Relaxed surfaces of HoTaN2 (P63/mmc)

Miller indices refer to the conventional cell with roughly a = 3.2 Å, c = 11.2 Å. A slab's termination, or an adsorbate's site, needn't be the most stable one. Unless it was free, the lattice is the bulk crystal's, which may come from another functional.

A (10-10) slab (8 Ho, 16 N and 8 Ta atoms), relaxed in RPBE:
32
Lattice="3.1956 0 0 0 11.1199 0 0 0 27.3324" pbc="T T F"
Ta 1.598 8.34 7.998
N 0 7.004 8.566
N 0 9.676 8.566
Ho 1.598 0.035 9.45
Ho 1.598 5.525 9.45
N 0 1.452 10.449
N 0 4.108 10.449
Ta 0 8.34 10.493
Ta 1.598 2.78 11.333
N 1.598 7.011 11.333
N 1.598 9.669 11.333
Ho 0 0.004 12.274
Ho 0 5.556 12.274
N 1.598 1.483 13.188
N 1.598 4.077 13.188
Ta 1.598 8.34 13.238
Ta 0 2.78 14.095
N 0 7.043 14.145
N 0 9.637 14.145
Ho 1.598 5.563 15.059
Ho 1.598 11.116 15.059
N 0 1.451 15.999
N 0 4.109 15.999
Ta 0 8.34 15.999
Ta 1.598 2.78 16.84
N 1.598 7.012 16.883
N 1.598 9.668 16.883
Ho 0 5.595 17.882
Ho 0 11.085 17.882
N 1.598 1.444 18.766
N 1.598 4.116 18.766
Ta 0 2.78 19.334

A (10-10) slab with H added as an adsorbate (1 H, 16 Ho, 32 N and 16 Ta atoms), relaxed in RPBE with the first 32 atoms held:
65
Lattice="6.3912 0 0 0 11.1199 0 0 0 27.3324" pbc="T T F"
Ta 1.598 8.34 6.748
Ta 4.793 8.34 6.748
N 0 7.004 7.316
N 3.196 7.004 7.316
N 0 9.676 7.316
N 3.196 9.676 7.316
Ho 1.598 0.035 8.2
Ho 4.793 0.035 8.2
Ho 1.598 5.525 8.2
Ho 4.793 5.525 8.2
N 0 1.452 9.199
N 3.196 1.452 9.199
N 0 4.108 9.199
N 3.196 4.108 9.199
Ta 0 8.34 9.243
Ta 3.196 8.34 9.243
Ta 1.598 2.78 10.083
Ta 4.793 2.78 10.083
N 1.598 7.011 10.083
N 4.793 7.011 10.083
N 1.598 9.669 10.083
N 4.793 9.669 10.083
Ho 0 0.004 11.024
Ho 3.196 0.004 11.024
Ho 0 5.556 11.024
Ho 3.196 5.556 11.024
N 1.598 1.483 11.938
N 4.793 1.483 11.938
N 1.598 4.077 11.938
N 4.793 4.077 11.938
Ta 1.598 8.34 11.988
Ta 4.793 8.34 11.988
Ta 3.197 2.78 12.847
Ta 6.39 2.78 12.847
N 0 7.041 12.895
N 3.196 7.041 12.895
N 0 9.638 12.895
N 3.196 9.638 12.895
Ho 4.793 0 13.806
Ho 1.598 5.561 13.806
Ho 4.793 5.56 13.806
Ho 1.598 11.118 13.806
N 0 1.452 14.751
N 3.196 1.452 14.751
N 0 4.108 14.751
N 3.196 4.108 14.751
Ta 0.001 8.34 14.753
Ta 3.195 8.34 14.753
Ta 1.598 2.78 15.597
Ta 4.793 2.78 15.58
N 1.598 7.01 15.632
N 4.793 7.013 15.631
N 1.598 9.67 15.632
N 4.793 9.666 15.631
Ho 3.203 5.583 16.633
Ho 6.384 5.583 16.633
Ho 3.203 11.096 16.633
Ho 6.384 11.096 16.633
N 1.598 1.432 17.427
N 1.598 4.126 17.424
N 4.793 1.472 17.509
N 4.793 4.089 17.51
Ta 0.066 2.78 18.129
Ta 3.13 2.78 18.129
H 1.598 2.788 19.502

A (10-10) slab with H added as an adsorbate (1 H, 16 Ho, 32 N and 16 Ta atoms), relaxed in RPBE with the first 32 atoms held:
65
Lattice="6.3912 0 0 0 11.1199 0 0 0 27.3324" pbc="T T F"
Ta 1.598 8.34 6.748
Ta 4.793 8.34 6.748
N 0 7.004 7.316
N 3.196 7.004 7.316
N 0 9.676 7.316
N 3.196 9.676 7.316
Ho 1.598 0.035 8.2
Ho 4.793 0.035 8.2
Ho 1.598 5.525 8.2
Ho 4.793 5.525 8.2
N 0 1.452 9.199
N 3.196 1.452 9.199
N 0 4.108 9.199
N 3.196 4.108 9.199
Ta 0 8.34 9.243
Ta 3.196 8.34 9.243
Ta 1.598 2.78 10.083
Ta 4.793 2.78 10.083
N 1.598 7.011 10.083
N 4.793 7.011 10.083
N 1.598 9.669 10.083
N 4.793 9.669 10.083
Ho 0 0.004 11.024
Ho 3.196 0.004 11.024
Ho 0 5.556 11.024
Ho 3.196 5.556 11.024
N 1.598 1.483 11.938
N 4.793 1.483 11.938
N 1.598 4.077 11.938
N 4.793 4.077 11.938
Ta 1.598 8.34 11.988
Ta 4.793 8.34 11.988
Ta 0 2.78 12.846
Ta 3.196 2.78 12.848
N 0 7.042 12.896
N 3.196 7.041 12.894
N 0 9.637 12.896
N 3.196 9.639 12.894
Ho 1.596 5.564 13.806
Ho 4.795 5.564 13.806
Ho 1.596 11.115 13.805
Ho 4.795 11.115 13.805
N 3.196 1.446 14.745
N 3.196 4.114 14.746
Ta 3.196 8.34 14.746
N 0 1.447 14.758
N 0 4.113 14.758
Ta 0 8.34 14.752
Ta 1.604 2.78 15.589
Ta 4.787 2.78 15.589
N 1.596 7.013 15.633
N 4.795 7.013 15.633
N 1.596 9.666 15.632
N 4.795 9.666 15.632
Ho 0 5.586 16.642
Ho 3.196 5.598 16.613
Ho 0 11.094 16.643
Ho 3.196 11.083 16.611
N 1.598 1.451 17.495
N 4.794 1.451 17.495
N 1.597 4.109 17.497
N 4.794 4.109 17.497
Ta 3.196 2.779 18.035
Ta 0 2.78 18.149
H 0 2.741 20.011

A (10-10) slab with N added as an adsorbate (16 Ho, 33 N and 16 Ta atoms), relaxed in RPBE with the first 32 atoms held:
65
Lattice="6.3912 0 0 0 11.1199 0 0 0 27.3324" pbc="T T F"
Ta 1.598 8.34 6.748
Ta 4.793 8.34 6.748
N 0 7.004 7.316
N 3.196 7.004 7.316
N 0 9.676 7.316
N 3.196 9.676 7.316
Ho 1.598 0.035 8.2
Ho 4.793 0.035 8.2
Ho 1.598 5.525 8.2
Ho 4.793 5.525 8.2
N 0 1.452 9.199
N 3.196 1.452 9.199
N 0 4.108 9.199
N 3.196 4.108 9.199
Ta 0 8.34 9.243
Ta 3.196 8.34 9.243
Ta 1.598 2.78 10.083
Ta 4.793 2.78 10.083
N 1.598 7.011 10.083
N 4.793 7.011 10.083
N 1.598 9.669 10.083
N 4.793 9.669 10.083
Ho 0 0.004 11.024
Ho 3.196 0.004 11.024
Ho 0 5.556 11.024
Ho 3.196 5.556 11.024
N 1.598 1.483 11.938
N 4.793 1.483 11.938
N 1.598 4.077 11.938
N 4.793 4.077 11.938
Ta 1.598 8.34 11.988
Ta 4.793 8.34 11.988
Ta 0 2.78 12.851
Ta 3.195 2.78 12.851
N 0.001 7.043 12.896
N 3.194 7.043 12.896
N 0.001 9.637 12.896
N 3.194 9.637 12.896
Ho 4.793 0.005 13.803
Ho 1.598 5.562 13.803
Ho 4.793 5.555 13.803
Ho 1.598 11.118 13.803
N 3.208 1.448 14.748
N 6.379 1.448 14.748
N 3.208 4.111 14.748
N 6.379 4.112 14.748
Ta 0.002 8.34 14.755
Ta 3.194 8.34 14.755
Ta 1.598 2.78 15.546
Ta 4.793 2.78 15.639
N 1.598 7.006 15.636
N 4.793 7.011 15.628
N 1.598 9.674 15.636
N 4.793 9.668 15.628
Ho 3.213 5.567 16.619
Ho 6.374 5.567 16.619
Ho 3.213 11.113 16.619
Ho 6.374 11.113 16.619
N 1.598 1.463 17.328
N 1.598 4.097 17.328
N 4.793 1.449 17.591
N 4.793 4.112 17.591
Ta 0.166 2.78 18.22
Ta 3.03 2.78 18.22
N 1.598 2.78 19.586
